Relaxed structures from a DFT study of F on O's site next to interstitial H in GeO2 (P3121)

They can include metastable forms and reference structures, such as a clean host or a free molecule. Learned potentials proposed many of the starting structures, and made any amorphous part.

A periodic cell (FGe42HO83, charge +2), relaxed in HSE06:
127
Lattice="-2.533 4.3873 -11.3955 12.6649 -4.3873 0 -10.1319 -8.7745 0" pbc="T T T"
Ge -3.643 -6.39 -11.37
Ge -6.196 -1.995 -11.382
Ge 3.94 -2.006 -11.363
H -1.409 0.24 -11.31
Ge -3.827 2.311 -11.323
O -9.439 -4.936 -10.956
O 0.742 -4.86 -10.859
O -4.25 -4.856 -10.823
O -6.798 -0.459 -10.839
O -1.756 -0.514 -10.802
O 3.321 -0.469 -10.84
O 8.351 -0.528 -10.763
O 1.298 -7.495 -10.087
O 1.283 1.254 -10.067
O -3.809 -7.515 -10.047
O -6.296 -3.103 -10.043
O -1.243 -3.113 -9.98
O 3.834 -3.096 -10.011
O -3.931 1.161 -10.014
Ge -10.362 -4.42 -9.562
Ge -5.288 -4.409 -9.496
Ge -0.212 -4.448 -9.463
Ge 4.847 -4.413 -9.497
Ge 2.33 -0.014 -9.482
Ge -2.857 -0.002 -9.352
Ge 7.311 -0.026 -9.438
O -6.324 -5.708 -8.984
O 3.809 -5.708 -8.988
O -3.702 -1.429 -8.96
O 1.318 -1.326 -8.95
O -1.274 3.077 -8.995
O -1.258 -5.717 -8.932
O 6.277 -1.307 -8.865
O -9.338 -3.974 -8.223
O -1.83 -8.336 -8.094
O -4.335 -3.974 -8.096
O 0.789 -3.95 -8.133
O 5.836 -3.976 -8.125
O -1.762 0.488 -8.13
O 3.283 0.464 -8.108
Ge 3.898 -6.82 -7.652
Ge -6.228 -6.763 -7.601
Ge -1.185 -6.813 -7.573
Ge 6.431 -2.451 -7.557
Ge 1.354 -2.405 -7.587
Ge -1.166 2.053 -7.593
Ge -3.707 -2.464 -7.534
O 0.453 -7.131 -7.087
O -4.597 -7.006 -7.052
O -7.138 -2.65 -7.08
O 0.466 1.797 -7.074
O -2.084 -2.682 -6.969
O 8.08 -2.65 -7.048
O 2.963 -2.675 -6.941
O 2.996 -6.215 -6.289
O -7.126 -6.119 -6.25
O -4.64 -1.709 -6.272
O 0.458 -1.745 -6.253
O 0.46 -10.506 -6.243
O -2.059 -6.147 -6.22
O 5.551 -1.96 -6.112
Ge 1.36 -6.457 -5.767
Ge -3.707 -6.355 -5.703
Ge 6.394 -6.374 -5.734
Ge -8.765 -6.339 -5.727
Ge -1.159 -1.994 -5.66
Ge 3.887 -1.951 -5.684
Ge 8.962 -1.988 -5.689
O 0.69 -4.909 -5.332
O -1.81 -9.231 -5.179
O 3.281 -9.21 -5.159
O -4.316 -4.809 -5.181
O 5.717 -4.833 -5.203
O 3.456 -0.372 -5.161
O -1.777 -0.458 -5.145
O -8.849 -7.464 -4.386
O -3.797 -7.433 -4.333
O 1.287 -7.443 -4.33
O -1.148 -3.059 -4.281
O 8.884 -3.069 -4.327
O -6.327 -3.025 -4.336
O 3.688 -3.061 -4.145
Ge -0.157 -4.426 -3.896
Ge 2.294 -8.757 -3.795
Ge -2.776 -8.737 -3.817
Ge 9.913 -4.361 -3.782
Ge -5.303 -4.342 -3.822
Ge 2.41 0.131 -3.844
Ge 4.914 -4.421 -3.739
O 1.561 -1.332 -3.374
O 8.881 -5.657 -3.251
O -6.324 -5.634 -3.267
O 1.272 -10.043 -3.238
O -1.194 -5.61 -3.19
O 3.81 -5.613 -3.163
O 6.338 -1.256 -3.244
Ge 2.304 -2.778 -2.825
O 1.125 -4.028 -2.742
O -1.763 -8.284 -2.469
O -6.78 -8.237 -2.454
O -4.312 -3.9 -2.46
O 5.927 -3.88 -2.462
O 3.296 -8.289 -2.439
O 10.914 -3.909 -2.431
Ge 1.394 -11.148 -1.894
Ge -1.166 -6.768 -1.896
Ge 3.939 -6.79 -1.87
Ge -6.184 -6.697 -1.894
Ge -3.703 -2.374 -1.912
Ge 6.522 -2.335 -1.894
O 3.045 -11.378 -1.397
O -4.553 -6.965 -1.365
O 0.477 -7.033 -1.354
O -2.065 -2.633 -1.36
O 8.148 -2.584 -1.37
O 5.569 -7.001 -1.338
O 3.161 -2.858 -1.349
O 0.531 -10.553 -0.498
O -4.53 -10.519 -0.534
O 3.012 -6.155 -0.518
O 8.103 -6.155 -0.52
O -7.1 -6.1 -0.539
O -2.018 -6.146 -0.515
F 0.382 -2.113 -0.349
Ge 3.927 -10.766 -0.025
Ge 1.42 -6.554 -0.007
Ge 3.975 -2.039 -0.016

A periodic cell (FGe42HO83), relaxed in HSE06:
127
Lattice="-2.533 4.3873 -11.3955 12.6649 -4.3873 0 -10.1319 -8.7745 0" pbc="T T T"
Ge 1.322 2.343 -11.376
Ge -3.714 2.438 -11.376
O 1.034 -4.703 -10.99
O -9.38 -4.877 -10.854
O -4.344 -4.844 -10.888
O -6.844 -0.466 -10.872
O 3.268 -0.457 -10.857
O -1.798 -0.429 -10.862
O 8.392 -0.406 -10.795
O -1.205 -3.082 -10.146
O -3.735 -7.393 -9.991
O 1.345 -7.413 -10.036
O -6.316 -3.084 -10.032
O 3.833 -3.063 -10.032
O -3.813 1.336 -10.031
O 1.218 1.264 -10.012
Ge -0.062 -4.301 -9.699
Ge -10.331 -4.35 -9.494
Ge -5.287 -4.382 -9.495
Ge 4.861 -4.36 -9.506
Ge -2.781 0.044 -9.498
Ge 2.289 0 -9.486
O -0.881 -5.82 -9.44
Ge 7.409 0.087 -9.441
O -3.804 -1.255 -8.967
O 1.294 -1.32 -8.951
O -6.283 -5.683 -8.92
O 3.84 -5.644 -8.934
O 6.391 -1.198 -8.881
O -1.267 3.177 -8.92
O -9.31 -3.9 -8.155
O -4.257 -3.899 -8.177
O 0.77 -3.927 -8.214
O 5.879 -3.878 -8.177
O -1.75 -8.116 -8.099
O -1.797 0.533 -8.147
O 3.289 0.469 -8.144
Ge -0.879 -6.63 -7.917
Ge -6.205 -6.789 -7.574
Ge 3.957 -6.756 -7.6
Ge -3.675 -2.36 -7.625
Ge 1.388 -2.417 -7.602
Ge 6.456 -2.354 -7.579
Ge -1.195 2.063 -7.579
O 0.585 -7.02 -7.091
O 3.014 -2.692 -7.054
O -7.073 -2.61 -7.067
O -2.023 -2.52 -7.125
O -4.603 -7.074 -6.983
F -1.628 -5.391 -6.979
O 8.081 -2.598 -7.022
O 0.432 1.78 -7.037
O 0.439 -10.463 -6.225
O -7.133 -6.168 -6.235
O 3.073 -6.138 -6.226
O -4.548 -1.784 -6.231
O 0.502 -1.81 -6.233
O 5.528 -1.782 -6.222
Ge -8.763 -6.4 -5.694
Ge 1.436 -6.381 -5.702
Ge 6.482 -6.4 -5.693
Ge 3.897 -2.05 -5.693
Ge -1.147 -2 -5.717
H -2.306 -6.773 -5.636
Ge 8.951 -1.968 -5.648
Ge -3.78 -6.618 -5.502
O 3.328 -9.239 -5.152
O 3.245 -0.525 -5.182
O -1.888 -9.26 -5.076
O -4.302 -5.002 -5.079
O 0.795 -4.865 -5.148
O 5.877 -4.865 -5.142
O -1.719 -0.465 -5.133
O 1.284 -7.5 -4.38
O -6.288 -3.117 -4.352
O -1.278 -3.131 -4.396
O -8.852 -7.498 -4.342
O 3.826 -3.136 -4.331
O 8.917 -3.089 -4.316
O -4.15 -7.739 -4.183
Ge 2.309 -8.786 -3.817
Ge -5.289 -4.418 -3.778
Ge -0.244 -4.404 -3.823
Ge 4.846 -4.44 -3.802
Ge 9.939 -4.389 -3.789
Ge 2.293 -0.033 -3.812
Ge -2.914 -8.875 -3.708
O 1.3 -10.101 -3.3
O 3.817 -5.755 -3.322
O -1.276 -5.716 -3.319
O 8.891 -5.674 -3.265
O 1.254 -1.311 -3.254
O -6.345 -5.681 -3.218
O 6.326 -1.488 -3.191
O -6.825 -8.36 -2.468
O -1.867 -8.314 -2.426
O 3.255 -8.32 -2.432
O 5.781 -4.055 -2.379
O -4.3 -3.913 -2.432
O 0.699 -3.923 -2.437
O 10.922 -3.929 -2.422
Ge 1.38 -11.15 -1.91
Ge -6.183 -6.838 -1.93
Ge -1.216 -6.781 -1.933
Ge 3.887 -6.786 -1.917
Ge -3.711 -2.368 -1.9
Ge 1.331 -2.394 -1.893
Ge 6.406 -2.536 -1.813
O -4.552 -7.051 -1.371
O 0.431 -6.982 -1.408
O 3.003 -11.363 -1.327
O 5.509 -7.029 -1.346
O 2.959 -2.656 -1.344
O 8.044 -2.743 -1.279
O -2.079 -2.568 -1.337
O 0.421 -10.467 -0.631
O -2.071 -6.122 -0.565
O 2.967 -6.079 -0.617
O 8.042 -6.124 -0.556
O -7.041 -6.249 -0.539
O 5.505 -1.858 -0.488
O 0.454 -1.745 -0.535
Ge 1.336 -6.328 -0.071
Ge -1.169 -10.762 -0.007
Ge 3.976 -10.736 -0.025
Ge -3.696 -6.392 -0.003
Ge 6.413 -6.377 -0.008

A periodic cell (FGe42HO83, charge +2), relaxed in DD-r2SCAN (33.9% exact exchange):
127
Lattice="-2.4979 4.3265 -11.2657 12.4895 -4.3265 0 -9.9916 -8.653 0" pbc="T T T"
Ge -6.095 -1.955 -11.254
Ge -3.577 -6.291 -11.245
Ge 3.904 -1.964 -11.238
H -1.371 0.26 -11.188
Ge -3.738 2.293 -11.215
O -9.308 -4.849 -10.826
O -4.195 -4.777 -10.71
O 0.726 -4.774 -10.746
O -1.721 -0.493 -10.693
O 8.25 -0.508 -10.658
O -6.704 -0.437 -10.724
O 3.274 -0.448 -10.725
O 1.272 -7.372 -9.968
O -3.749 -7.402 -9.934
O -1.23 -3.058 -9.861
O -6.215 -3.049 -9.924
O 3.778 -3.039 -9.895
O -3.851 1.162 -9.913
O 1.251 1.242 -9.95
Ge -10.237 -4.357 -9.449
Ge -5.228 -4.354 -9.392
Ge -0.223 -4.39 -9.358
Ge 4.769 -4.354 -9.392
Ge 2.283 -0.02 -9.377
Ge -2.815 -0.014 -9.258
Ge 7.213 -0.034 -9.342
O -6.244 -5.65 -8.892
O 3.75 -5.647 -8.896
O -3.657 -1.426 -8.872
O 1.293 -1.332 -8.858
O -1.269 3.017 -8.903
O -1.251 -5.658 -8.841
O 6.197 -1.313 -8.785
O -9.227 -3.932 -8.113
O -1.8 -8.245 -8.001
O -4.278 -3.941 -8.003
O 0.773 -3.921 -8.035
O 5.749 -3.94 -8.027
O 3.23 0.436 -8.01
O -1.736 0.458 -8.035
Ge 3.852 -6.737 -7.563
Ge -6.132 -6.688 -7.517
Ge -1.158 -6.736 -7.49
Ge -3.641 -2.449 -7.457
Ge 1.349 -2.394 -7.502
Ge 6.353 -2.432 -7.475
Ge -1.14 2.006 -7.511
O 0.47 -7.024 -7.012
O -4.513 -6.915 -6.982
O -7.02 -2.618 -7.009
O 7.99 -2.617 -6.979
O 0.482 1.775 -7.006
O -2.028 -2.644 -6.906
O 2.946 -2.645 -6.871
O 0.473 -10.361 -6.169
O 2.977 -6.115 -6.21
O -7.005 -6.034 -6.176
O -4.55 -1.691 -6.202
O 0.477 -1.727 -6.175
O -2.01 -6.066 -6.146
O 5.493 -1.919 -6.047
Ge 1.353 -6.343 -5.701
Ge 6.32 -6.273 -5.677
Ge -8.634 -6.232 -5.667
Ge -3.647 -6.255 -5.641
Ge -1.132 -1.952 -5.601
Ge 3.845 -1.918 -5.619
Ge 8.847 -1.946 -5.629
O 0.682 -4.813 -5.269
O 5.643 -4.748 -5.159
O -1.795 -9.088 -5.128
O 3.23 -9.058 -5.115
O -4.261 -4.725 -5.134
O -1.757 -0.433 -5.1
O 3.39 -0.362 -5.102
O -8.736 -7.336 -4.331
O -3.755 -7.315 -4.279
O 1.263 -7.317 -4.276
O -6.244 -2.965 -4.285
O 8.751 -3.011 -4.275
O -1.149 -3.002 -4.23
O 3.63 -3.014 -4.101
Ge -2.756 -8.618 -3.774
Ge 2.252 -8.628 -3.757
Ge -0.177 -4.362 -3.847
Ge -5.241 -4.28 -3.782
Ge 2.355 0.132 -3.795
Ge 4.842 -4.36 -3.708
Ge 9.764 -4.298 -3.744
O 1.517 -1.32 -3.34
O 1.251 -9.915 -3.215
O -6.242 -5.57 -3.239
O -1.189 -5.557 -3.166
O 8.755 -5.593 -3.224
O 6.235 -1.254 -3.214
O 3.756 -5.548 -3.14
Ge 2.262 -2.747 -2.793
O 1.093 -3.983 -2.698
O -1.75 -8.191 -2.434
O 3.251 -8.187 -2.411
O -6.69 -8.138 -2.42
O -4.253 -3.862 -2.429
O 10.76 -3.867 -2.403
O 5.841 -3.843 -2.432
Ge 1.39 -11.003 -1.88
Ge -1.138 -6.694 -1.875
Ge 3.902 -6.706 -1.854
Ge -6.084 -6.617 -1.875
Ge -3.632 -2.356 -1.895
Ge 6.44 -2.317 -1.872
O 3.029 -11.218 -1.394
O -4.464 -6.869 -1.359
O -2.003 -2.599 -1.363
O 8.056 -2.55 -1.364
O 0.493 -6.943 -1.346
O 5.521 -6.901 -1.335
O 3.136 -2.798 -1.346
O -4.449 -10.378 -0.518
O 0.548 -10.401 -0.494
O -1.963 -6.063 -0.501
O 2.996 -6.068 -0.512
O 8.023 -6.071 -0.51
O -6.977 -6.012 -0.528
F 0.423 -2.072 -0.358
Ge 3.886 -10.6 -0.029
Ge 1.415 -6.453 -0.007
Ge 3.925 -1.997 -0.012

A periodic cell (FGe42HO83), relaxed in DD-r2SCAN (33.9% exact exchange):
127
Lattice="-2.4979 4.3265 -11.2657 12.4895 -4.3265 0 -9.9916 -8.653 0" pbc="T T T"
Ge 1.319 2.326 -11.245
Ge -3.649 2.431 -11.245
O 1.013 -4.617 -10.87
O -4.29 -4.752 -10.781
O -6.75 -0.438 -10.758
O -1.774 -0.394 -10.754
O -9.245 -4.789 -10.737
O 3.222 -0.432 -10.745
O 8.269 -0.372 -10.676
O -1.193 -3.011 -10.027
O -3.697 -7.265 -9.88
O 1.333 -7.285 -9.918
O -6.236 -3.021 -9.911
O 3.776 -3.001 -9.911
O -3.76 1.346 -9.908
O 1.203 1.265 -9.888
Ge -0.077 -4.234 -9.59
Ge -10.194 -4.284 -9.389
Ge -5.222 -4.315 -9.392
Ge 4.785 -4.296 -9.399
Ge 2.257 0.002 -9.378
Ge -2.747 0.054 -9.395
O -0.894 -5.735 -9.338
Ge 7.285 0.097 -9.333
O 1.281 -1.316 -8.856
O -3.749 -1.245 -8.88
O -6.194 -5.614 -8.825
O 3.784 -5.58 -8.843
O 6.294 -1.193 -8.789
O -1.252 3.123 -8.828
O -9.188 -3.858 -8.052
O -4.195 -3.853 -8.086
O 0.752 -3.887 -8.114
O 5.797 -3.839 -8.078
O -1.767 0.515 -8.052
O -1.746 -8.001 -7.998
O 3.256 0.448 -8.048
Ge -0.892 -6.525 -7.822
Ge -6.087 -6.707 -7.491
Ge 3.913 -6.67 -7.513
Ge 1.387 -2.397 -7.516
Ge -3.6 -2.334 -7.548
Ge 6.384 -2.333 -7.495
Ge -1.156 2.026 -7.496
O -1.961 -2.471 -7.058
O 0.562 -6.894 -7.007
O 3.002 -2.66 -6.983
O -6.954 -2.572 -6.992
O 8.001 -2.557 -6.958
O 0.462 1.762 -6.97
O -4.489 -6.974 -6.924
F -1.646 -5.284 -6.919
O -6.991 -6.087 -6.156
O 3.041 -6.045 -6.157
O -4.454 -1.751 -6.164
O 0.528 -1.782 -6.154
O 0.464 -10.317 -6.148
O 5.481 -1.761 -6.142
Ge -1.111 -1.951 -5.655
Ge -8.614 -6.295 -5.634
Ge 1.419 -6.271 -5.637
Ge 6.415 -6.298 -5.633
Ge 3.86 -2.014 -5.628
Ge 8.848 -1.933 -5.586
H -2.216 -6.712 -5.541
Ge -3.68 -6.523 -5.453
O 3.291 -9.091 -5.105
O 0.776 -4.774 -5.089
O 5.799 -4.785 -5.089
O 3.204 -0.506 -5.131
O -1.688 -0.435 -5.082
O -1.863 -9.129 -5.022
O -4.208 -4.925 -5.037
O -8.725 -7.376 -4.291
O 1.261 -7.384 -4.33
O -6.181 -3.068 -4.308
O -1.266 -3.063 -4.341
O 3.768 -3.086 -4.277
O 8.79 -3.039 -4.265
O -4.091 -7.619 -4.146
Ge 2.27 -8.667 -3.783
Ge 4.77 -4.385 -3.761
Ge -0.256 -4.334 -3.772
Ge 2.256 -0.032 -3.772
Ge -2.885 -8.761 -3.669
Ge -5.201 -4.367 -3.749
Ge 9.796 -4.331 -3.746
O 1.284 -9.984 -3.283
O 3.763 -5.701 -3.296
O -1.27 -5.642 -3.283
O -6.244 -5.624 -3.205
O 8.769 -5.616 -3.239
O 6.224 -1.483 -3.16
O 1.234 -1.306 -3.225
O -6.731 -8.261 -2.434
O -1.844 -8.215 -2.397
O 3.202 -8.226 -2.4
O -4.228 -3.883 -2.403
O 0.682 -3.878 -2.396
O 10.769 -3.891 -2.386
O 5.697 -4.021 -2.346
Ge 1.376 -11.006 -1.894
Ge -6.079 -6.756 -1.916
Ge -1.188 -6.7 -1.913
Ge 3.846 -6.713 -1.897
Ge -3.641 -2.353 -1.881
Ge 1.324 -2.367 -1.867
Ge 6.329 -2.519 -1.794
O -4.462 -6.954 -1.363
O 0.448 -6.88 -1.406
O 2.986 -11.203 -1.32
O 5.456 -6.94 -1.338
O 7.958 -2.701 -1.283
O 2.941 -2.618 -1.332
O -2.022 -2.527 -1.328
O 0.437 -10.309 -0.63
O -2.017 -6.038 -0.551
O 2.951 -5.991 -0.609
O -6.919 -6.146 -0.541
O 7.955 -6.042 -0.549
O 5.456 -1.835 -0.475
O 0.472 -1.704 -0.521
Ge 1.329 -6.217 -0.078
Ge -1.141 -10.59 -0.018
Ge 3.939 -10.566 -0.03
Ge -3.632 -6.286 -0.004
Ge 6.337 -6.275 -0.012

A periodic cell (FGe42HO83, charge +2), relaxed in r2SCAN:
127
Lattice="-2.4937 4.3191 -11.3492 12.4683 -4.3191 0 -9.9746 -8.6383 0" pbc="T T T"
Ge -3.565 -6.268 -11.33
Ge -6.079 -1.944 -11.332
Ge 3.903 -1.949 -11.322
H -1.417 0.298 -11.313
Ge -3.732 2.305 -11.302
O -9.303 -4.793 -10.932
O 0.728 -4.724 -10.853
O -4.189 -4.724 -10.819
O -1.733 -0.468 -10.794
O -6.691 -0.395 -10.826
O 3.264 -0.404 -10.832
O 8.251 -0.449 -10.773
O -3.772 -7.36 -9.979
O 1.23 -7.335 -10.01
O -6.243 -3.025 -9.969
O -3.89 1.193 -9.96
O 1.219 1.273 -9.991
O -1.267 -3.033 -9.925
O 3.736 -3.011 -9.945
Ge -10.23 -4.343 -9.511
Ge -5.225 -4.345 -9.462
Ge 4.752 -4.343 -9.461
Ge -0.233 -4.379 -9.435
Ge 2.269 -0.016 -9.447
Ge 7.204 -0.024 -9.415
Ge -2.828 -0.003 -9.324
O -6.262 -5.661 -8.978
O 3.709 -5.651 -8.981
O -3.7 -1.429 -8.959
O -1.302 2.996 -8.985
O -1.286 -5.662 -8.932
O 1.248 -1.341 -8.95
O 6.164 -1.324 -8.886
O -9.207 -3.961 -8.145
O 5.74 -3.965 -8.064
O 0.771 -3.95 -8.077
O -1.728 0.415 -8.07
O -1.779 -8.268 -8.041
O -4.259 -3.973 -8.046
O 3.231 0.391 -8.047
Ge -6.112 -6.689 -7.572
Ge 3.856 -6.728 -7.614
Ge 1.35 -2.394 -7.562
Ge -1.131 1.994 -7.565
Ge -1.144 -6.726 -7.546
Ge -3.625 -2.448 -7.517
Ge 6.348 -2.425 -7.537
O 0.512 -7.016 -7.086
O -4.467 -6.932 -7.054
O -6.966 -2.633 -7.084
O 8.009 -2.63 -7.052
O 0.518 1.743 -7.079
O 2.981 -2.663 -6.962
O -1.978 -2.65 -7.002
O 0.511 -10.325 -6.186
O 3.016 -6.076 -6.225
O -6.956 -6.008 -6.197
O -1.969 -6.036 -6.167
O -4.497 -1.673 -6.216
O 0.519 -1.706 -6.191
O 5.514 -1.866 -6.083
Ge 1.364 -6.316 -5.736
Ge 6.323 -6.259 -5.716
Ge -8.613 -6.213 -5.71
Ge -3.632 -6.242 -5.68
Ge 3.839 -1.901 -5.672
Ge 8.839 -1.937 -5.668
Ge -1.123 -1.939 -5.65
O 0.694 -4.759 -5.313
O -1.785 -9.033 -5.188
O 3.226 -9 -5.183
O -4.247 -4.682 -5.191
O 5.654 -4.701 -5.215
O -1.749 -0.392 -5.164
O 3.367 -0.325 -5.16
O -8.762 -7.296 -4.331
O -3.782 -7.289 -4.284
O 1.229 -7.287 -4.285
O 6.201 -7.268 -4.293
O 8.7 -2.992 -4.283
O -1.196 -2.984 -4.249
O 3.615 -3.003 -4.129
Ge -0.201 -4.357 -3.872
Ge -2.76 -8.611 -3.801
Ge 2.241 -8.618 -3.788
Ge -5.238 -4.278 -3.807
Ge 9.739 -4.295 -3.774
Ge 2.332 0.138 -3.813
Ge 4.836 -4.366 -3.734
O 1.45 -1.314 -3.353
O 1.216 -9.924 -3.268
O -6.265 -5.586 -3.284
O 8.706 -5.61 -3.277
O 6.192 -1.286 -3.266
O -1.245 -5.571 -3.218
O 3.721 -5.575 -3.2
Ge 2.234 -2.742 -2.796
O 1.057 -4 -2.67
O -6.67 -8.171 -2.415
O -1.749 -8.228 -2.423
O 3.252 -8.227 -2.407
O -4.245 -3.901 -2.419
O 5.835 -3.891 -2.412
O 10.744 -3.906 -2.397
Ge 1.394 -10.997 -1.896
Ge -1.137 -6.696 -1.89
Ge 3.906 -6.714 -1.873
Ge -6.064 -6.619 -1.886
Ge -3.622 -2.362 -1.91
Ge 6.431 -2.327 -1.885
O 3.057 -11.229 -1.423
O -4.418 -6.883 -1.389
O 0.529 -6.948 -1.4
O 5.552 -6.915 -1.371
O -1.964 -2.616 -1.397
O 8.072 -2.574 -1.391
O 3.127 -2.835 -1.337
O 0.581 -10.361 -0.481
O -4.42 -10.328 -0.51
O -6.929 -5.988 -0.506
O -1.923 -6.037 -0.48
O 3.029 -6.041 -0.5
O 8.045 -6.036 -0.492
F 0.452 -2.074 -0.348
Ge 3.885 -10.576 -0.028
Ge 1.42 -6.437 -0.02
Ge 3.916 -1.978 -0.009

A periodic cell (FGe42HO83), relaxed in r2SCAN:
127
Lattice="-2.4937 4.3191 -11.3492 12.4683 -4.3191 0 -9.9746 -8.6383 0" pbc="T T T"
Ge 1.326 2.333 -11.334
Ge -3.638 2.434 -11.332
O 0.996 -4.58 -10.966
O -4.282 -4.703 -10.883
O -6.73 -0.392 -10.856
O -1.771 -0.347 -10.86
O -9.223 -4.738 -10.845
O 3.223 -0.392 -10.845
O 8.252 -0.331 -10.788
O -1.239 -2.983 -10.073
O 1.298 -7.259 -9.965
O -6.26 -2.995 -9.96
O 3.739 -2.975 -9.953
O -3.791 1.365 -9.958
O -3.72 -7.228 -9.928
O 1.17 1.285 -9.944
Ge -0.099 -4.22 -9.654
Ge -10.18 -4.281 -9.458
Ge -5.224 -4.309 -9.461
Ge 4.771 -4.289 -9.463
Ge -2.754 0.055 -9.465
O -0.942 -5.734 -9.413
Ge 2.244 0.005 -9.448
Ge 7.265 0.097 -9.405
O -3.781 -1.263 -8.972
O -6.227 -5.623 -8.916
O 3.746 -5.593 -8.933
O 1.239 -1.329 -8.95
O 6.244 -1.207 -8.882
O -1.281 3.094 -8.921
O 0.753 -3.916 -8.156
O -9.162 -3.897 -8.089
O -4.185 -3.891 -8.119
O 5.791 -3.874 -8.106
O 3.247 0.407 -8.08
O -1.764 0.47 -8.088
O -1.733 -8.031 -8.035
Ge -0.877 -6.527 -7.876
Ge 3.917 -6.671 -7.57
Ge 1.388 -2.396 -7.575
Ge -3.591 -2.339 -7.605
Ge -1.147 2.01 -7.553
Ge -6.075 -6.701 -7.546
Ge 6.377 -2.333 -7.55
O 0.604 -6.924 -7.076
O 3.031 -2.669 -7.059
O -6.902 -2.589 -7.067
O -1.922 -2.478 -7.142
O -4.45 -6.977 -7
O 8.023 -2.564 -7.037
O 0.498 1.732 -7.048
F -1.611 -5.268 -6.938
O 0.502 -10.282 -6.169
O -6.946 -6.053 -6.175
O 3.076 -6.015 -6.18
O 0.56 -1.755 -6.177
O -4.408 -1.732 -6.182
O 5.505 -1.732 -6.16
Ge -8.596 -6.276 -5.676
Ge 1.427 -6.254 -5.678
Ge 6.411 -6.277 -5.671
Ge 3.857 -1.999 -5.668
Ge -1.106 -1.937 -5.699
H -2.202 -6.692 -5.568
Ge 8.841 -1.922 -5.628
Ge -3.674 -6.502 -5.493
O 3.284 -9.034 -5.171
O 0.778 -4.726 -5.157
O 5.79 -4.733 -5.15
O 3.2 -0.461 -5.189
O -1.852 -9.072 -5.082
O -4.21 -4.876 -5.103
O -1.685 -0.391 -5.143
O -1.302 -3.042 -4.355
O -8.748 -7.342 -4.296
O 1.224 -7.349 -4.335
O 3.72 -3.063 -4.287
O -6.211 -3.037 -4.308
O 8.732 -3.019 -4.275
O -4.119 -7.594 -4.162
Ge 2.258 -8.651 -3.812
Ge -5.209 -4.358 -3.775
Ge 4.752 -4.376 -3.789
Ge -0.262 -4.327 -3.805
Ge 9.767 -4.325 -3.774
Ge 2.24 -0.029 -3.796
Ge -2.889 -8.748 -3.699
O 1.25 -9.986 -3.332
O -1.299 -5.655 -3.336
O 3.725 -5.708 -3.337
O 8.717 -5.628 -3.284
O 1.193 -1.323 -3.274
O -6.279 -5.628 -3.248
O 6.182 -1.506 -3.214
O -6.726 -8.284 -2.42
O 3.202 -8.253 -2.397
O -1.832 -8.248 -2.391
O -4.221 -3.92 -2.395
O 0.686 -3.913 -2.395
O 10.748 -3.923 -2.38
O 5.69 -4.054 -2.343
Ge 1.38 -10.996 -1.91
Ge -6.07 -6.748 -1.925
Ge -1.181 -6.699 -1.931
Ge 3.847 -6.711 -1.907
Ge -3.63 -2.361 -1.893
Ge 1.328 -2.372 -1.883
Ge 6.328 -2.523 -1.809
O 3.017 -11.218 -1.355
O -4.424 -6.958 -1.393
O 5.483 -6.957 -1.365
O 0.483 -6.89 -1.443
O 2.973 -2.634 -1.371
O -1.98 -2.549 -1.367
O 7.984 -2.716 -1.318
O 0.473 -10.256 -0.618
O 2.98 -5.964 -0.584
O -6.876 -6.11 -0.516
O -1.979 -6.006 -0.538
O 7.981 -6.014 -0.524
O 5.485 -1.803 -0.462
O 0.507 -1.682 -0.502
Ge 1.328 -6.195 -0.08
Ge -1.13 -10.56 -0.019
Ge 3.933 -10.544 -0.027
Ge -3.62 -6.265 -0.003
Ge 6.335 -6.259 -0.008
